Relaxed structures from a DFT study of C2H5 adsorbed on bare Cu(111)

They can include metastable forms and reference structures, such as a clean host or a free molecule. Learned potentials proposed many of the starting structures, and made any amorphous part.

A slab (C2Cu64H5), relaxed in r2SCAN+rVV10 with the first 32 atoms held:
71
Lattice="10.07 0 0 -5.035 8.7209 0 0 0 27" pbc="T T F"
Cu 0 1.454 5
Cu 2.518 1.454 5
Cu 5.035 1.454 5
Cu 7.553 1.454 5
Cu -1.259 3.634 5
Cu 1.259 3.634 5
Cu 3.776 3.634 5
Cu 6.294 3.634 5
Cu -2.518 5.814 5
Cu 0 5.814 5
Cu 2.518 5.814 5
Cu 5.035 5.814 5
Cu -3.776 7.994 5
Cu -1.259 7.994 5
Cu 1.259 7.994 5
Cu 3.776 7.994 5
Cu 1.259 0.727 7.056
Cu 3.776 0.727 7.056
Cu 6.294 0.727 7.056
Cu 8.811 0.727 7.056
Cu 0 2.907 7.056
Cu 2.518 2.907 7.056
Cu 5.035 2.907 7.056
Cu 7.553 2.907 7.056
Cu -1.259 5.087 7.056
Cu 1.259 5.087 7.056
Cu 3.776 5.087 7.056
Cu 6.294 5.087 7.056
Cu -2.518 7.267 7.056
Cu 0 7.267 7.056
Cu 2.518 7.267 7.056
Cu 5.035 7.267 7.056
Cu 2.483 0.016 9.091
Cu 5.002 0.022 9.101
Cu 7.521 0.016 9.092
Cu 10.035 0.043 9.124
Cu 1.227 2.2 9.096
Cu 3.746 2.204 9.091
Cu 6.26 2.205 9.089
Cu 8.784 2.202 9.108
Cu -0.033 4.38 9.1
Cu 2.455 4.368 9.132
Cu 4.999 4.385 9.089
Cu 7.538 4.372 9.121
Cu -1.296 6.562 9.091
Cu 1.228 6.561 9.094
Cu 3.745 6.558 9.086
Cu 6.255 6.559 9.09
Cu 2.508 1.463 11.098
Cu 4.996 1.483 11.132
Cu 7.487 1.467 11.094
Cu 3.733 3.658 11.117
Cu 6.244 3.662 11.122
Cu 2.474 5.845 11.117
Cu 4.988 5.84 11.128
Cu -2.566 5.851 11.124
Cu -0.043 5.876 11.098
Cu -3.813 8.014 11.121
Cu -1.3 8.021 11.133
Cu 1.219 8.023 11.135
Cu 3.731 8.017 11.12
Cu -0.025 1.481 11.185
Cu 1.177 3.641 11.205
Cu -1.3 3.677 11.186
C -0.011 2.938 12.917
H -0.122 1.868 13.18
H -1 3.363 13.176
H 2.013 3.102 13.748
H 1.134 4.63 13.719
C 1.025 3.553 13.871
H 0.715 3.397 14.911

A slab (C2Cu64H5), relaxed in r2SCAN+rVV10 with the first 32 atoms held:
71
Lattice="10.07 0 0 -5.035 8.7209 0 0 0 27" pbc="T T F"
Cu 0 1.454 5
Cu 2.518 1.454 5
Cu 5.035 1.454 5
Cu 7.553 1.454 5
Cu -1.259 3.634 5
Cu 1.259 3.634 5
Cu 3.776 3.634 5
Cu 6.294 3.634 5
Cu -2.518 5.814 5
Cu 0 5.814 5
Cu 2.518 5.814 5
Cu 5.035 5.814 5
Cu -3.776 7.994 5
Cu -1.259 7.994 5
Cu 1.259 7.994 5
Cu 3.776 7.994 5
Cu 1.259 0.727 7.056
Cu 3.776 0.727 7.056
Cu 6.294 0.727 7.056
Cu 8.811 0.727 7.056
Cu 0 2.907 7.056
Cu 2.518 2.907 7.056
Cu 5.035 2.907 7.056
Cu 7.553 2.907 7.056
Cu -1.259 5.087 7.056
Cu 1.259 5.087 7.056
Cu 3.776 5.087 7.056
Cu 6.294 5.087 7.056
Cu -2.518 7.267 7.056
Cu 0 7.267 7.056
Cu 2.518 7.267 7.056
Cu 5.035 7.267 7.056
Cu 2.483 0.015 9.094
Cu 4.998 0.016 9.099
Cu 7.52 0.015 9.092
Cu 10.032 0.046 9.131
Cu 1.217 2.196 9.106
Cu 3.743 2.2 9.089
Cu 6.258 2.201 9.088
Cu 8.778 2.198 9.102
Cu -0.04 4.375 9.105
Cu 2.476 4.377 9.1
Cu 5.005 4.384 9.091
Cu 7.544 4.362 9.129
Cu -1.296 6.557 9.092
Cu 1.227 6.559 9.092
Cu 3.749 6.56 9.087
Cu 6.26 6.559 9.092
Cu 2.49 1.468 11.108
Cu 4.985 1.476 11.128
Cu 7.469 1.457 11.087
Cu 1.242 3.673 11.122
Cu 3.74 3.658 11.119
Cu 6.239 3.658 11.118
Cu -2.557 5.834 11.124
Cu 2.479 5.847 11.119
Cu 4.995 5.84 11.127
Cu -0.044 5.859 11.103
Cu -3.819 8.02 11.124
Cu -1.306 8.015 11.132
Cu 1.21 8.015 11.133
Cu 3.725 8.007 11.117
Cu -0.058 1.503 11.216
Cu -1.276 3.627 11.245
C -0.587 2.706 13.02
H -0.358 1.642 13.223
H -1.61 2.819 13.397
H 1.411 3.494 13.479
C 0.373 3.582 13.826
H 0.102 4.638 13.767
H 0.368 3.294 14.884

A slab (C2Cu64H5), relaxed in r2SCAN+rVV10 with the first 32 atoms held:
71
Lattice="10.07 0 0 -5.035 8.7209 0 0 0 27" pbc="T T F"
Cu 0 1.454 5
Cu 2.518 1.454 5
Cu 5.035 1.454 5
Cu 7.553 1.454 5
Cu -1.259 3.634 5
Cu 1.259 3.634 5
Cu 3.776 3.634 5
Cu 6.294 3.634 5
Cu -2.518 5.814 5
Cu 0 5.814 5
Cu 2.518 5.814 5
Cu 5.035 5.814 5
Cu -3.776 7.994 5
Cu -1.259 7.994 5
Cu 1.259 7.994 5
Cu 3.776 7.994 5
Cu 1.259 0.727 7.056
Cu 3.776 0.727 7.056
Cu 6.294 0.727 7.056
Cu 8.811 0.727 7.056
Cu 0 2.907 7.056
Cu 2.518 2.907 7.056
Cu 5.035 2.907 7.056
Cu 7.553 2.907 7.056
Cu -1.259 5.087 7.056
Cu 1.259 5.087 7.056
Cu 3.776 5.087 7.056
Cu 6.294 5.087 7.056
Cu -2.518 7.267 7.056
Cu 0 7.267 7.056
Cu 2.518 7.267 7.056
Cu 5.035 7.267 7.056
Cu 2.487 0.02 9.094
Cu 5.004 0.018 9.086
Cu 7.515 0.018 9.09
Cu 10.034 0.021 9.091
Cu 1.227 2.202 9.101
Cu 3.745 2.196 9.093
Cu 6.259 2.224 9.124
Cu 8.777 2.196 9.091
Cu -0.03 4.385 9.091
Cu 2.485 4.385 9.089
Cu 5.008 4.383 9.108
Cu 7.521 4.38 9.096
Cu -1.32 6.549 9.132
Cu 1.224 6.566 9.089
Cu 3.762 6.552 9.121
Cu 6.262 6.56 9.101
Cu -0.04 1.48 11.133
Cu 2.479 1.482 11.135
Cu 4.991 1.476 11.12
Cu 7.517 1.473 11.121
Cu -1.267 3.643 11.098
Cu 3.712 3.647 11.095
Cu 1.221 3.663 11.132
Cu -0.041 5.839 11.116
Cu 2.47 5.842 11.123
Cu -1.3 8.025 11.117
Cu 1.213 8.021 11.127
Cu 3.729 8.031 11.125
Cu -3.818 8.056 11.098
Cu 6.27 3.662 11.186
Cu -2.597 5.821 11.206
Cu 4.995 5.858 11.185
C 6.303 5.116 12.919
H 6.174 4.047 13.18
H 5.322 5.557 13.181
H -1.741 5.235 13.749
H -2.583 6.782 13.72
C -2.718 5.708 13.873
H -3.03 5.561 14.913

A slab (C2Cu64H5), relaxed in r2SCAN+rVV10 with the first 32 atoms held:
71
Lattice="10.07 0 0 -5.035 8.7209 0 0 0 27" pbc="T T F"
Cu 0 1.454 5
Cu 2.518 1.454 5
Cu 5.035 1.454 5
Cu 7.553 1.454 5
Cu -1.259 3.634 5
Cu 1.259 3.634 5
Cu 3.776 3.634 5
Cu 6.294 3.634 5
Cu -2.518 5.814 5
Cu 0 5.814 5
Cu 2.518 5.814 5
Cu 5.035 5.814 5
Cu -3.776 7.994 5
Cu -1.259 7.994 5
Cu 1.259 7.994 5
Cu 3.776 7.994 5
Cu 1.259 0.727 7.056
Cu 3.776 0.727 7.056
Cu 6.294 0.727 7.056
Cu 8.811 0.727 7.056
Cu 0 2.907 7.056
Cu 2.518 2.907 7.056
Cu 5.035 2.907 7.056
Cu 7.553 2.907 7.056
Cu -1.259 5.087 7.056
Cu 1.259 5.087 7.056
Cu 3.776 5.087 7.056
Cu 6.294 5.087 7.056
Cu -2.518 7.267 7.056
Cu 0 7.267 7.056
Cu 2.518 7.267 7.056
Cu 5.035 7.267 7.056
Cu 2.501 0.007 9.121
Cu 5.003 0.013 9.108
Cu 7.498 0.009 9.124
Cu 10.036 0.024 9.09
Cu 1.22 2.199 9.089
Cu 3.739 2.197 9.089
Cu 6.265 2.2 9.093
Cu 8.781 2.199 9.086
Cu -0.037 4.41 9.132
Cu 2.482 4.375 9.091
Cu 5 4.378 9.101
Cu 7.52 4.377 9.094
Cu -1.291 6.559 9.101
Cu 1.226 6.559 9.096
Cu 3.746 6.563 9.091
Cu 6.258 6.562 9.091
Cu -0.045 1.481 11.127
Cu 2.47 1.482 11.123
Cu 4.992 1.504 11.095
Cu 7.512 1.482 11.12
Cu -1.306 3.656 11.117
Cu 1.218 3.658 11.116
Cu 3.733 3.653 11.132
Cu 6.25 3.654 11.135
Cu -2.591 5.82 11.099
Cu 2.507 5.817 11.098
Cu 4.993 5.836 11.133
Cu -3.831 8.017 11.125
Cu 3.742 8.017 11.121
Cu -0.045 5.881 11.207
Cu -1.316 8.008 11.185
Cu 1.224 8.002 11.185
C -0.014 7.259 12.918
H -0.889 7.883 13.181
H 0.844 7.911 13.177
H -0.848 5.393 13.718
H 0.912 5.454 13.747
C 0.008 6.054 13.871
H -0.023 6.398 14.912

A slab (C2Cu64H5), relaxed in rev-vdW-DF2 with the first 32 atoms held:
71
Lattice="10.204 0 0 -5.102 8.8369 0 0 0 27.3591" pbc="T T F"
Cu 0 1.473 5.066
Cu 2.551 1.473 5.066
Cu 5.102 1.473 5.066
Cu 7.653 1.473 5.066
Cu -1.276 3.682 5.066
Cu 1.276 3.682 5.066
Cu 3.826 3.682 5.066
Cu 6.378 3.682 5.066
Cu -2.551 5.891 5.066
Cu 0 5.891 5.066
Cu 2.551 5.891 5.066
Cu 5.102 5.891 5.066
Cu -3.826 8.1 5.066
Cu -1.276 8.1 5.066
Cu 1.276 8.1 5.066
Cu 3.826 8.1 5.066
Cu 1.276 0.737 7.15
Cu 3.826 0.737 7.15
Cu 6.378 0.737 7.15
Cu 8.928 0.737 7.15
Cu 0 2.946 7.15
Cu 2.551 2.946 7.15
Cu 5.102 2.946 7.15
Cu 7.653 2.946 7.15
Cu -1.276 5.155 7.15
Cu 1.276 5.155 7.15
Cu 3.826 5.155 7.15
Cu 6.378 5.155 7.15
Cu -2.551 7.364 7.15
Cu 0 7.364 7.15
Cu 2.552 7.364 7.15
Cu 5.102 7.364 7.15
Cu 2.524 0.018 9.213
Cu 5.073 0.016 9.205
Cu 7.617 0.017 9.209
Cu 10.17 0.019 9.21
Cu 1.247 2.23 9.22
Cu 3.797 2.223 9.212
Cu 8.897 2.223 9.21
Cu 6.346 2.251 9.241
Cu -0.026 4.442 9.209
Cu 2.521 4.441 9.209
Cu 5.079 4.439 9.226
Cu 7.624 4.438 9.214
Cu 3.811 6.64 9.233
Cu 6.35 6.645 9.219
Cu 1.242 6.651 9.209
Cu -1.338 6.632 9.255
Cu -1.277 3.687 11.243
Cu 3.772 3.696 11.246
Cu -3.863 8.157 11.246
Cu -0.034 1.496 11.282
Cu 2.518 1.498 11.284
Cu 5.064 1.495 11.27
Cu 7.622 1.489 11.27
Cu 1.244 3.708 11.281
Cu 6.36 3.704 11.324
Cu -0.037 5.913 11.264
Cu 2.509 5.917 11.273
Cu 5.058 5.936 11.312
Cu -1.314 8.126 11.265
Cu 1.233 8.123 11.276
Cu 3.783 8.134 11.274
Cu -2.638 5.886 11.371
C 6.509 5.202 13.12
H 6.342 4.125 13.348
H 5.538 5.68 13.367
H -1.665 5.221 13.97
H -2.448 6.814 13.962
C -2.629 5.736 14.094
H -2.963 5.582 15.135

A slab (C2Cu64H5), relaxed in vdW-DF2 with the first 32 atoms held:
71
Lattice="10.6168 0 0 -5.3084 9.1944 0 0 0 28.4661" pbc="T T F"
Cu 0 1.533 5.271
Cu 2.655 1.533 5.271
Cu 5.308 1.533 5.271
Cu 7.963 1.533 5.271
Cu -1.327 3.831 5.271
Cu 1.327 3.831 5.271
Cu 3.981 3.831 5.271
Cu 6.636 3.831 5.271
Cu -2.655 6.13 5.271
Cu 0 6.13 5.271
Cu 2.655 6.13 5.271
Cu 5.308 6.13 5.271
Cu -3.981 8.428 5.271
Cu -1.327 8.428 5.271
Cu 1.327 8.428 5.271
Cu 3.981 8.428 5.271
Cu 1.327 0.766 7.439
Cu 3.981 0.766 7.439
Cu 6.636 0.766 7.439
Cu 9.289 0.766 7.439
Cu 0 3.065 7.439
Cu 2.655 3.065 7.439
Cu 5.308 3.065 7.439
Cu 7.963 3.065 7.439
Cu -1.327 5.363 7.439
Cu 1.327 5.363 7.439
Cu 3.981 5.363 7.439
Cu 6.636 5.363 7.439
Cu -2.655 7.662 7.439
Cu 0 7.662 7.439
Cu 2.655 7.662 7.439
Cu 5.308 7.662 7.439
Cu 2.634 0.004 9.584
Cu 5.289 0.009 9.58
Cu 7.944 0.011 9.582
Cu 10.598 0.008 9.586
Cu 1.307 2.311 9.585
Cu 3.961 2.31 9.584
Cu 6.619 2.313 9.583
Cu 9.267 2.315 9.586
Cu -2.676 4.637 9.62
Cu -0.026 4.612 9.585
Cu 2.633 4.609 9.585
Cu 5.296 4.612 9.584
Cu -3.977 6.893 9.616
Cu -1.376 6.893 9.628
Cu 1.302 6.908 9.583
Cu 3.966 6.909 9.585
Cu -0.019 1.542 11.743
Cu 5.292 1.544 11.742
Cu 7.945 1.539 11.738
Cu 2.636 1.55 11.74
Cu -1.333 3.829 11.722
Cu 1.313 3.84 11.74
Cu 3.958 3.838 11.739
Cu 6.603 3.82 11.715
Cu 0.003 6.138 11.718
Cu 2.637 6.142 11.741
Cu 5.269 6.134 11.717
Cu 1.313 8.442 11.735
Cu 3.962 8.441 11.737
Cu -4.001 8.457 11.72
Cu -1.335 8.466 11.711
Cu -2.675 6.138 12.073
C -2.806 6.065 14.132
H -2.747 5.002 14.372
H 6.805 6.417 14.363
H -0.724 6.525 14.644
H -1.778 7.94 14.618
C -1.734 6.877 14.867
H -1.88 6.79 15.953

A slab (C2Cu64H5), relaxed in RPBE with the first 32 atoms held:
71
Lattice="10.3882 0 0 -5.1941 8.9965 0 0 0 27.8532" pbc="T T F"
Cu 0 1.5 5.158
Cu 2.598 1.5 5.158
Cu 5.194 1.5 5.158
Cu 7.792 1.5 5.158
Cu -1.299 3.749 5.158
Cu 1.299 3.749 5.158
Cu 3.895 3.749 5.158
Cu 6.493 3.749 5.158
Cu -2.598 5.998 5.158
Cu 0 5.998 5.158
Cu 2.598 5.998 5.158
Cu 5.194 5.998 5.158
Cu -3.895 8.247 5.158
Cu -1.299 8.247 5.158
Cu 1.299 8.247 5.158
Cu 3.895 8.247 5.158
Cu 1.299 0.75 7.279
Cu 3.895 0.75 7.279
Cu 6.493 0.75 7.279
Cu 9.089 0.75 7.279
Cu 0 2.999 7.279
Cu 2.598 2.999 7.279
Cu 5.194 2.999 7.279
Cu 7.792 2.999 7.279
Cu -1.299 5.248 7.279
Cu 1.299 5.248 7.279
Cu 3.895 5.248 7.279
Cu 6.493 5.248 7.279
Cu -2.598 7.497 7.279
Cu 0 7.497 7.279
Cu 2.598 7.497 7.279
Cu 5.194 7.497 7.279
Cu 2.565 0.012 9.377
Cu 5.161 0.015 9.374
Cu 7.76 0.018 9.374
Cu 10.359 0.014 9.379
Cu 1.267 2.267 9.377
Cu 3.864 2.266 9.375
Cu 6.464 2.272 9.377
Cu 9.056 2.273 9.38
Cu -0.036 4.52 9.378
Cu 2.565 4.517 9.376
Cu 5.168 4.519 9.376
Cu 7.758 4.54 9.405
Cu -1.357 6.753 9.415
Cu 1.261 6.766 9.377
Cu 3.87 6.766 9.38
Cu 6.482 6.753 9.406
Cu -0.037 1.52 11.47
Cu 2.561 1.525 11.469
Cu 5.158 1.521 11.47
Cu 7.754 1.517 11.466
Cu -1.326 3.763 11.461
Cu 1.266 3.768 11.468
Cu 3.855 3.767 11.466
Cu 6.446 3.754 11.453
Cu -0.024 6.018 11.458
Cu 2.561 6.02 11.468
Cu 5.144 6.015 11.459
Cu -3.932 8.281 11.46
Cu -1.329 8.285 11.454
Cu 1.264 8.271 11.466
Cu 3.857 8.27 11.467
Cu -2.64 6.013 11.761
C -2.853 5.859 13.795
H -2.756 4.787 14.016
H 6.498 6.148 14.013
H -0.818 6.399 14.439
H -1.949 7.765 14.425
C -1.863 6.687 14.622
H -2.06 6.536 15.7

The free adsorbate (C2H5, net moment 1 μB), relaxed in rev-vdW-DF2:
7
C2H5
C -0.608 -0.071 -0.082
C 0.84 0.118 0.166
H -1.058 -0.786 0.623
H -0.806 -0.474 -1.097
H -1.166 0.875 -0.017
H 1.344 1.035 -0.135
H 1.455 -0.698 0.542

The free adsorbate (C2H5, net moment 1 μB), relaxed in vdW-DF2:
7
C2H5
C -0.614 -0.072 -0.084
C 0.845 0.119 0.166
H -1.058 -0.78 0.619
H -0.809 -0.474 -1.092
H -1.165 0.869 -0.018
H 1.345 1.029 -0.129
H 1.455 -0.691 0.538

The free adsorbate (C2H5, net moment 1 μB), relaxed in RPBE:
7
C2H5
C -0.613 -0.072 -0.084
C 0.845 0.119 0.168
H -1.063 -0.786 0.623
H -0.809 -0.475 -1.099
H -1.17 0.875 -0.017
H 1.35 1.036 -0.134
H 1.46 -0.698 0.542
